Relaxed structures from a DFT study of the (21-34) twin boundary in hcp Ti

They can include metastable forms and reference structures, such as a clean host or a free molecule. Learned potentials proposed many of the starting structures, and made any amorphous part.

One form of the boundary (Ti72), relaxed in r2SCAN:
72
Lattice="6.8825 0 0 -3.1259 6.7983 0 0 0 26.7797" pbc="T T T"
Ti 6.221 0.623 0.152
Ti 4.03 2.491 0.339
Ti 1.103 2.691 0.882
Ti -1.109 4.575 1.349
Ti 3.055 4.908 1.556
Ti 0.869 6.787 1.75
Ti 1.169 0.289 2.542
Ti 5.777 1.932 2.785
Ti 3.072 2.431 2.93
Ti 0.947 4.176 3.174
Ti 3.044 5.693 4.237
Ti 0.16 6.715 4.239
Ti -1.414 4.258 4.416
Ti 0.736 2.224 4.917
Ti 3.257 2.868 5.527
Ti 5.36 1.025 5.611
Ti 0.729 5.158 6.235
Ti -1.707 6.69 6.167
Ti 3.26 5.114 7.068
Ti -1.446 3.307 7.209
Ti 3.575 1.032 7.715
Ti 1.31 2.782 7.682
Ti 6.37 0.793 8.367
Ti -1.453 5.703 8.723
Ti 1.305 5.386 9.097
Ti 3.522 3.524 9.361
Ti -0.524 3.249 9.909
Ti 1.685 1.404 10.134
Ti 4.446 1.098 10.528
Ti 3.506 6.067 10.81
Ti -0.528 5.803 11.402
Ti 1.679 3.969 11.586
Ti 4.442 3.603 12.056
Ti -0.244 1.787 12.304
Ti 2.631 1.565 12.85
Ti 1.692 6.538 13.1
Ti -2.465 6.175 13.542
Ti -0.273 4.307 13.729
Ti 2.654 4.107 14.271
Ti 4.866 2.223 14.739
Ti 0.701 1.89 14.945
Ti 2.888 0.012 15.14
Ti 2.587 6.509 15.932
Ti -2.021 4.866 16.175
Ti 0.684 4.368 16.32
Ti 2.809 2.622 16.564
Ti 3.597 0.083 17.629
Ti 0.713 1.105 17.627
Ti 5.171 2.54 17.806
Ti 3.021 4.574 18.307
Ti 0.5 3.931 18.917
Ti -1.604 5.774 19.001
Ti 5.463 0.108 19.557
Ti 3.027 1.641 19.625
Ti 0.496 1.684 20.457
Ti 5.202 3.491 20.599
Ti 2.446 4.016 21.071
Ti 0.182 5.767 21.105
Ti -2.613 6.005 21.756
Ti 5.21 1.095 22.113
Ti 2.451 1.412 22.487
Ti 0.235 3.275 22.751
Ti 4.281 3.549 23.299
Ti 2.072 5.394 23.523
Ti -0.689 5.7 23.918
Ti 0.25 0.731 24.2
Ti 4.285 0.995 24.792
Ti 2.077 2.83 24.976
Ti -0.685 3.195 25.446
Ti 4.001 5.011 25.693
Ti 1.125 5.233 26.24
Ti 2.065 0.26 26.49

One form of the boundary (Ti68), relaxed in r2SCAN:
68
Lattice="6.8825 0 0 -3.1259 6.7983 0 0 0 25.1666" pbc="T T T"
Ti 3.296 2.6 0.15
Ti 0.514 2.886 0.684
Ti -1.707 4.678 0.807
Ti 2.32 5.027 1.347
Ti 3.257 0.141 1.757
Ti 0.499 0.304 2.007
Ti 5.204 2.242 2.357
Ti 2.357 2.609 2.919
Ti 0.08 4.353 3.129
Ti 4.194 4.687 3.463
Ti 2.125 6.553 3.782
Ti 0.3 1.555 4.476
Ti -0.534 6.632 4.683
Ti 4.269 2.249 4.882
Ti 1.834 4.398 5.324
Ti -0.561 3.724 5.918
Ti 4.123 5.407 6.05
Ti 2.244 2.008 6.57
Ti 4.443 0.325 6.702
Ti -0.045 0.998 7.296
Ti -0.735 5.648 7.738
Ti 4.47 3.233 7.938
Ti 2.178 4.954 8.144
Ti 0.246 3.154 8.839
Ti 2.316 1.288 9.158
Ti 5.085 0.954 9.492
Ti -2.647 6.008 9.701
Ti 0.199 5.641 10.263
Ti 2.378 3.704 10.613
Ti 5.135 3.54 10.863
Ti 0.441 1.628 11.273
Ti 3.297 1.279 11.813
Ti 2.393 6.285 11.936
Ti -1.708 5.999 12.471
Ti 0.46 4.198 12.733
Ti 3.242 3.912 13.268
Ti 5.464 2.12 13.39
Ti 1.437 1.771 13.931
Ti 0.5 6.657 14.34
Ti 3.257 6.494 14.59
Ti -1.447 4.557 14.941
Ti 1.4 4.189 15.502
Ti 3.676 2.445 15.712
Ti -0.437 2.111 16.046
Ti 1.632 0.245 16.365
Ti 3.457 5.243 17.06
Ti 4.291 0.166 17.266
Ti -0.512 4.55 17.465
Ti 1.923 2.401 17.908
Ti 4.318 3.074 18.502
Ti -0.366 1.391 18.633
Ti 1.512 4.79 19.154
Ti -0.686 6.473 19.285
Ti 3.801 5.8 19.88
Ti 4.492 1.15 20.322
Ti -0.713 3.565 20.521
Ti 1.579 1.844 20.727
Ti 3.51 3.644 21.422
Ti 1.441 5.51 21.741
Ti -1.328 5.844 22.075
Ti 6.404 0.79 22.285
Ti 3.557 1.157 22.847
Ti 1.379 3.095 23.197
Ti -1.378 3.258 23.447
Ti 3.315 5.17 23.856
Ti 0.46 5.519 24.397
Ti 1.364 0.513 24.519
Ti 5.464 0.799 25.054

One form of the boundary (Ti68), relaxed in r2SCAN:
68
Lattice="6.8825 0 0 -3.1259 6.7983 0 0 0 25.3089" pbc="T T T"
Ti 1.981 4.663 0.142
Ti -0.805 5.026 0.686
Ti 0.127 0.061 0.913
Ti 4.207 0.314 1.378
Ti 2.004 2.165 1.641
Ti -0.803 2.461 2.119
Ti 3.862 4.324 2.358
Ti 1.077 4.63 2.82
Ti -1.107 6.52 3.166
Ti 2.979 6.751 3.736
Ti 3.856 1.722 3.799
Ti 1.063 2.22 4.323
Ti -1.106 4.044 4.444
Ti 3.191 4.084 5.228
Ti 0.795 5.685 5.351
Ti -2.171 6.725 5.894
Ti 5.737 1.773 5.966
Ti 3.179 1.22 6.556
Ti 1.026 3.22 7.108
Ti -1.402 4.592 7.251
Ti 2.649 5.64 7.27
Ti 3.393 3.106 8.344
Ti 5.525 1.372 8.568
Ti 1.35 0.886 8.733
Ti 0.493 6.031 8.925
Ti 3.328 5.726 9.74
Ti -1.365 3.838 9.943
Ti 1.359 3.531 10.181
Ti 3.575 1.629 10.636
Ti -0.398 1.412 11.169
Ti -1.331 6.343 11.335
Ti 1.408 6.01 11.781
Ti 3.602 4.187 12.047
Ti -0.434 3.932 12.594
Ti 1.775 2.136 12.796
Ti 4.562 1.772 13.341
Ti 3.63 6.738 13.567
Ti -0.45 6.485 14.032
Ti 1.753 4.633 14.295
Ti 4.559 4.338 14.774
Ti -0.105 2.474 15.013
Ti 2.68 2.169 15.474
Ti 4.863 0.278 15.821
Ti 0.777 0.047 16.391
Ti -0.1 5.077 16.454
Ti 2.694 4.578 16.977
Ti 4.863 2.754 17.099
Ti 0.565 2.714 17.882
Ti 2.962 1.114 18.006
Ti 5.928 0.073 18.549
Ti -1.98 5.026 18.621
Ti 0.578 5.578 19.21
Ti 2.731 3.579 19.762
Ti 1.108 1.158 19.925
Ti 5.159 2.206 19.906
Ti 0.363 3.692 20.998
Ti -1.768 5.426 21.222
Ti 2.407 5.913 21.387
Ti 3.263 0.767 21.579
Ti 0.428 1.072 22.394
Ti 5.122 2.96 22.598
Ti 2.398 3.268 22.836
Ti 0.182 5.169 23.29
Ti 4.155 5.386 23.823
Ti 5.088 0.455 23.989
Ti 2.349 0.789 24.435
Ti 0.154 2.611 24.702
Ti 4.191 2.866 25.248

One form of the boundary (Ti72), relaxed in r2SCAN:
72
Lattice="6.8825 0 0 -3.1259 6.7983 0 0 0 26.8571" pbc="T T T"
Ti 3.264 1.989 0.121
Ti 0.494 2.296 0.527
Ti -1.695 4.14 0.805
Ti 2.327 4.379 1.379
Ti 0.128 6.229 1.547
Ti -2.636 6.589 2.002
Ti 5.185 1.618 2.242
Ti 2.303 1.819 2.857
Ti 0.08 3.618 3.136
Ti 4.26 4.062 3.503
Ti 2.081 5.941 3.676
Ti -0.808 6.028 4.215
Ti 0.047 1.105 4.688
Ti 4.298 1.664 4.904
Ti 2.036 3.414 5.048
Ti 2.184 0.798 6.301
Ti -0.644 3.686 6.301
Ti 3.955 5.386 6.301
Ti 1.262 5.893 6.301
Ti 2.036 3.414 7.554
Ti 4.298 1.664 7.697
Ti 0.047 1.105 7.913
Ti -0.808 6.028 8.387
Ti 2.081 5.941 8.926
Ti 4.26 4.062 9.099
Ti 0.08 3.618 9.466
Ti 2.303 1.819 9.745
Ti 5.185 1.618 10.36
Ti -2.636 6.589 10.6
Ti 0.128 6.229 11.055
Ti 2.327 4.379 11.223
Ti -1.695 4.14 11.797
Ti 0.494 2.296 12.075
Ti 3.264 1.989 12.481
Ti 5.462 0.14 12.727
Ti -1.705 6.658 13.303
Ti 0.492 4.81 13.55
Ti 3.263 4.502 13.955
Ti 5.451 2.658 14.233
Ti 1.43 2.419 14.807
Ti 3.629 0.569 14.976
Ti 6.392 0.209 15.43
Ti -1.428 5.18 15.671
Ti 1.454 4.979 16.286
Ti 3.676 3.181 16.565
Ti -0.503 2.737 16.931
Ti 1.675 0.858 17.104
Ti 4.565 0.77 17.643
Ti 3.71 5.694 18.117
Ti -0.541 5.134 18.333
Ti 1.721 3.385 18.476
Ti 2.494 0.906 19.73
Ti -0.198 1.412 19.73
Ti 4.4 3.112 19.73
Ti 1.573 6 19.73
Ti 1.721 3.385 20.983
Ti -0.541 5.134 21.126
Ti 3.71 5.694 21.342
Ti 4.565 0.77 21.816
Ti 1.675 0.858 22.355
Ti -0.503 2.737 22.528
Ti 3.676 3.181 22.894
Ti 1.454 4.979 23.173
Ti -1.428 5.18 23.788
Ti 6.392 0.209 24.029
Ti 3.629 0.569 24.483
Ti 1.43 2.419 24.652
Ti 5.451 2.658 25.226
Ti 3.263 4.502 25.504
Ti 0.492 4.81 25.909
Ti -1.705 6.658 26.156
Ti 5.462 0.14 26.732

One form of the boundary (Ti142), relaxed in r2SCAN:
142
Lattice="6.8825 0 0 0.6308 13.5966 0 0 0 26.3928" pbc="T T T"
Ti 3.317 7.424 0.324
Ti 6.509 0.638 0.378
Ti 1.141 9.286 0.527
Ti 4.308 2.462 0.592
Ti 5.164 9.533 1.032
Ti 1.45 2.758 1.139
Ti 6.141 4.582 1.424
Ti 2.991 11.382 1.36
Ti 3.314 4.864 1.782
Ti 7.124 11.662 1.798
Ti 1.138 6.726 1.995
Ti 4.926 13.535 2.075
Ti 5.168 7.037 2.548
Ti 1.456 0.225 2.679
Ti 2.965 8.83 2.773
Ti 6.14 2.027 2.89
Ti 3.327 2.392 3.238
Ti 7.037 9.164 3.197
Ti 4.908 11.003 3.487
Ti 1.213 4.258 3.615
Ti 5.327 4.418 4.129
Ti 3.01 6.154 4.227
Ti 2.176 11.165 4.187
Ti 6.799 12.919 4.269
Ti 6.922 6.771 4.655
Ti 3.943 13.531 4.703
Ti 4.862 8.604 4.986
Ti 1.227 1.923 5.074
Ti 2.15 8.401 5.512
Ti 5.416 1.514 5.596
Ti 6.855 10.186 5.741
Ti 3.397 3.533 5.869
Ti 4.7 6.093 6.269
Ti 3.996 11.33 6.284
Ti 1.831 13.108 6.336
Ti 1.39 5.345 6.395
Ti 5.977 3.831 6.91
Ti 6.244 12.46 7.036
Ti 3.433 0.969 7.529
Ti 7.034 7.638 7.47
Ti 1.994 9.93 7.552
Ti 4.891 9.364 7.708
Ti 1.285 2.715 7.766
Ti 2.968 7.265 8.172
Ti 6.196 0.943 8.352
Ti 3.568 3.612 8.833
Ti 1.855 12.43 8.843
Ti 5.333 5.72 8.893
Ti 4.577 12.095 9.075
Ti 1.249 5.273 9.171
Ti 6.898 10.396 9.361
Ti 6.089 3.197 9.885
Ti 2.901 10.018 9.98
Ti 1.437 1.383 10.149
Ti 5.091 8.166 10.175
Ti 1.062 7.905 10.387
Ti 4.123 1.124 10.55
Ti 6.913 12.894 10.818
Ti 3.279 6.134 10.851
Ti 6.156 5.79 11.405
Ti 2.902 12.575 11.411
Ti 1.441 3.853 11.534
Ti 5.119 10.758 11.631
Ti 4.174 3.621 11.924
Ti 0.997 10.43 12.054
Ti 6.346 1.781 12.284
Ti 3.202 8.605 12.349
Ti 6.107 8.333 12.785
Ti 2.31 1.503 12.854
Ti 1.415 6.508 13.023
Ti 5.135 13.276 13.114
Ti 4.197 6.173 13.52
Ti 1.005 12.959 13.575
Ti 6.373 4.311 13.724
Ti 3.205 11.135 13.788
Ti 2.349 4.064 14.229
Ti 6.064 10.838 14.335
Ti 4.522 2.215 14.556
Ti 1.373 9.014 14.62
Ti 0.389 1.934 14.995
Ti 4.199 8.733 14.979
Ti 6.376 6.87 15.192
Ti 2.587 0.061 15.271
Ti 2.345 6.559 15.744
Ti 6.057 13.372 15.876
Ti 4.548 4.767 15.97
Ti 1.373 11.57 16.086
Ti 0.477 4.433 16.393
Ti 4.186 11.205 16.434
Ti 2.605 2.594 16.684
Ti 6.3 9.338 16.811
Ti 2.186 9.178 17.326
Ti 5.337 2.431 17.383
Ti 4.503 7.443 17.424
Ti 0.715 0.678 17.465
Ti 3.57 0.066 17.899
Ti 0.592 6.826 17.851
Ti 2.652 4.992 18.182
Ti 6.287 11.674 18.27
Ti 5.364 5.195 18.708
Ti 2.097 12.083 18.793
Ti 0.659 3.41 18.937
Ti 4.116 10.064 19.065
Ti 5.682 0.488 19.532
Ti 3.517 2.267 19.481
Ti 2.813 7.504 19.466
Ti 6.123 8.252 19.591
Ti 1.536 9.766 20.106
Ti 1.269 1.137 20.232
Ti 5.519 3.667 20.749
Ti 0.479 5.958 20.666
Ti 4.08 12.628 20.726
Ti 2.622 4.232 20.905
Ti 6.228 10.882 20.963
Ti 4.545 6.331 21.368
Ti 1.318 12.654 21.548
Ti 5.659 1.167 22.039
Ti 3.945 9.984 22.03
Ti 2.181 7.876 22.09
Ti 2.936 1.501 22.272
Ti 6.264 8.323 22.368
Ti 0.615 3.201 22.557
Ti 1.424 10.4 23.081
Ti 4.612 3.579 23.177
Ti 6.076 12.214 23.346
Ti 2.423 5.431 23.371
Ti 6.451 5.692 23.583
Ti 3.39 12.473 23.747
Ti 0.6 0.702 24.014
Ti 4.234 7.463 24.047
Ti 4.611 1.022 24.608
Ti 1.357 7.807 24.601
Ti 6.072 9.744 24.731
Ti 2.395 2.838 24.827
Ti 3.339 9.975 25.121
Ti 6.516 3.167 25.251
Ti 4.312 4.991 25.545
Ti 1.167 11.816 25.48
Ti 1.406 5.264 25.981
Ti 5.203 12.093 26.05
Ti 6.098 7.088 26.22
Ti 2.378 0.321 26.311

One form of the boundary (Ti68), relaxed in r2SCAN:
68
Lattice="6.8825 0 0 -3.1259 6.7983 0 0 0 25.308" pbc="T T T"
Ti 3.598 2.611 0.156
Ti 0.752 2.866 0.702
Ti -1.457 4.662 0.905
Ti 2.638 5.026 1.45
Ti 3.57 0.061 1.676
Ti 0.768 0.313 2.141
Ti 5.447 2.165 2.403
Ti 2.64 2.461 2.883
Ti 0.423 4.324 3.121
Ti 4.52 4.629 3.584
Ti 2.336 6.519 3.929
Ti -0.461 6.749 4.499
Ti 0.417 1.722 4.562
Ti 4.505 2.217 5.085
Ti 2.337 4.044 5.208
Ti -0.253 4.083 5.989
Ti 4.235 5.687 6.116
Ti 2.295 1.772 6.729
Ti 1.269 6.723 6.656
Ti -0.265 1.222 7.318
Ti 4.463 3.221 7.873
Ti 2.037 4.593 8.014
Ti -0.793 5.64 8.033
Ti -0.049 3.106 9.107
Ti 2.083 1.372 9.33
Ti 4.79 0.886 9.496
Ti 3.933 6.032 9.688
Ti -0.114 5.727 10.503
Ti 2.075 3.839 10.705
Ti 4.799 3.53 10.946
Ti 0.132 1.63 11.398
Ti 3.041 1.412 11.932
Ti 2.108 6.344 12.097
Ti -2.035 6.01 12.544
Ti 0.159 4.187 12.81
Ti 3.005 3.932 13.356
Ti 5.214 2.136 13.559
Ti 1.119 1.772 14.104
Ti 0.187 6.737 14.33
Ti 2.989 6.485 14.795
Ti -1.69 4.633 15.057
Ti 1.116 4.337 15.537
Ti 3.334 2.474 15.775
Ti -0.763 2.169 16.238
Ti 1.421 0.279 16.583
Ti 4.218 0.049 17.153
Ti 3.34 5.077 17.216
Ti -0.748 4.581 17.739
Ti 1.42 2.754 17.862
Ti 4.009 2.716 18.643
Ti -0.478 1.111 18.77
Ti 2.488 0.075 19.31
Ti 1.461 5.027 19.383
Ti 4.022 5.576 19.972
Ti -0.706 3.577 20.527
Ti 4.549 1.158 20.687
Ti 1.719 2.205 20.668
Ti 3.806 3.693 21.761
Ti 1.674 5.426 21.984
Ti -1.034 5.913 22.15
Ti -0.177 0.767 22.342
Ti 3.871 1.072 23.157
Ti 1.682 2.959 23.359
Ti -1.042 3.268 23.6
Ti 3.625 5.169 24.052
Ti 0.716 5.386 24.586
Ti 1.649 0.454 24.751
Ti 5.792 0.788 25.198

The cleaved cell (Ti72, net moment 0.9 μB), relaxed in r2SCAN:
72
Lattice="6.8825 0 0 -3.1259 6.7983 0 0 0 39.7797" pbc="T T F"
Ti 3.015 0.174 6.965
Ti 2.165 4.896 7.157
Ti -1.817 4.611 7.648
Ti 0.387 2.716 7.769
Ti 3.267 2.501 8.375
Ti 5.425 0.521 8.55
Ti 1.365 0.323 9.052
Ti 0.415 5.276 9.196
Ti 3.266 4.976 9.734
Ti -1.41 3.101 10
Ti 1.351 2.851 10.46
Ti 3.536 0.997 10.702
Ti 6.367 0.685 11.245
Ti -1.43 5.65 11.492
Ti 1.362 5.363 11.947
Ti 3.547 3.522 12.188
Ti -0.505 3.243 12.727
Ti 1.689 1.391 12.959
Ti 4.487 1.094 13.404
Ti 3.553 6.029 13.686
Ti -0.488 5.784 14.206
Ti 1.704 3.926 14.432
Ti 4.484 3.583 14.906
Ti -0.206 1.775 15.136
Ti 2.665 1.526 15.683
Ti 1.721 6.507 15.946
Ti -2.424 6.163 16.39
Ti -0.229 4.307 16.579
Ti 2.691 4.073 17.113
Ti 4.898 2.183 17.585
Ti 0.737 1.898 17.774
Ti -0.208 6.797 18.003
Ti 2.633 6.469 18.747
Ti -1.963 4.834 18.992
Ti 0.735 4.341 19.169
Ti 2.857 2.602 19.44
Ti 0.743 1.042 20.425
Ti 3.692 0.094 20.477
Ti 5.301 2.523 20.627
Ti 3.096 4.57 21.149
Ti 0.594 3.965 21.791
Ti -1.512 5.798 21.834
Ti 5.526 0.061 22.415
Ti 3.134 1.661 22.504
Ti 0.548 1.685 23.263
Ti 5.257 3.528 23.433
Ti 2.491 4.032 23.918
Ti 0.222 5.802 23.984
Ti -2.559 6.03 24.594
Ti 5.255 1.124 24.94
Ti 2.488 1.435 25.361
Ti 0.267 3.293 25.586
Ti 4.33 3.574 26.13
Ti 2.117 5.425 26.357
Ti -0.652 5.711 26.794
Ti 0.274 0.743 27.043
Ti 4.333 1.041 27.621
Ti 2.127 2.877 27.822
Ti -0.651 3.169 28.29
Ti 4.014 5.018 28.549
Ti 1.188 5.307 29.073
Ti 2.122 0.365 29.309
Ti 6.25 0.63 29.786
Ti 4.04 2.509 30.046
Ti 1.194 2.793 30.582
Ti -0.985 4.642 30.734
Ti 3.073 4.845 31.236
Ti 4.035 0.029 31.397
Ti 1.165 0.239 32.007
Ti 5.841 2.136 32.136
Ti 2.941 2.42 32.627
Ti 0.665 4.499 32.815

The cleaved cell (Ti72, net moment 4.8 μB), relaxed in r2SCAN:
72
Lattice="6.8825 0 0 -3.1259 6.7983 0 0 0 39.7797" pbc="T T F"
Ti -0.025 0.121 6.834
Ti -0.08 6.726 7.267
Ti 2.088 4.731 7.499
Ti -1.961 4.508 7.941
Ti 0.24 2.601 8.264
Ti 3.135 2.377 8.71
Ti 5.294 0.419 8.946
Ti 1.246 0.245 9.341
Ti 0.284 5.137 9.605
Ti 3.14 4.876 10.09
Ti 5.328 3.03 10.402
Ti 1.258 2.752 10.87
Ti 3.422 0.905 11.097
Ti 6.262 0.61 11.615
Ti -1.557 5.595 11.862
Ti 1.257 5.289 12.324
Ti 3.432 3.464 12.594
Ti -0.618 3.188 13.107
Ti 1.562 1.327 13.356
Ti 4.385 1.03 13.775
Ti 3.442 5.97 14.079
Ti -0.599 5.722 14.57
Ti 1.583 3.871 14.831
Ti 4.378 3.524 15.309
Ti -0.331 1.724 15.539
Ti 2.557 1.476 16.043
Ti 1.592 6.445 16.315
Ti -2.523 6.117 16.773
Ti -0.331 4.291 16.978
Ti 2.593 3.993 17.521
Ti 0.629 1.895 18.147
Ti 4.77 2.167 18.05
Ti 2.783 0.03 18.429
Ti 2.495 6.414 18.987
Ti -2.042 4.85 19.427
Ti 0.634 4.333 19.528
Ti 2.669 2.541 19.993
Ti 0.543 0.828 20.693
Ti 3.778 0.099 20.858
Ti 5.317 2.554 21.025
Ti 3.112 4.667 21.462
Ti 0.637 4.048 22.161
Ti -1.455 5.852 22.215
Ti 5.561 0.038 22.824
Ti 3.239 1.683 22.906
Ti 0.571 1.709 23.524
Ti -1.559 3.565 23.804
Ti 2.547 4.054 24.226
Ti 0.273 5.819 24.386
Ti -2.51 6.071 24.967
Ti 5.329 1.158 25.308
Ti 2.526 1.446 25.699
Ti 0.332 3.295 25.929
Ti 4.38 3.585 26.461
Ti 2.171 5.442 26.692
Ti -0.61 5.723 27.153
Ti 0.322 0.748 27.441
Ti 4.376 1.052 27.962
Ti 2.178 2.871 28.161
Ti -0.629 3.178 28.655
Ti 4.078 5.019 28.907
Ti 1.267 5.288 29.392
Ti 2.192 0.328 29.69
Ti 6.238 0.609 30.175
Ti 4.072 2.519 30.434
Ti 1.236 2.681 30.831
Ti -0.933 4.636 31.076
Ti 3.071 4.871 31.52
Ti 0.86 6.784 31.829
Ti 1.156 0.203 32.285
Ti 5.865 2.19 32.516
Ti 2.802 2.393 32.946
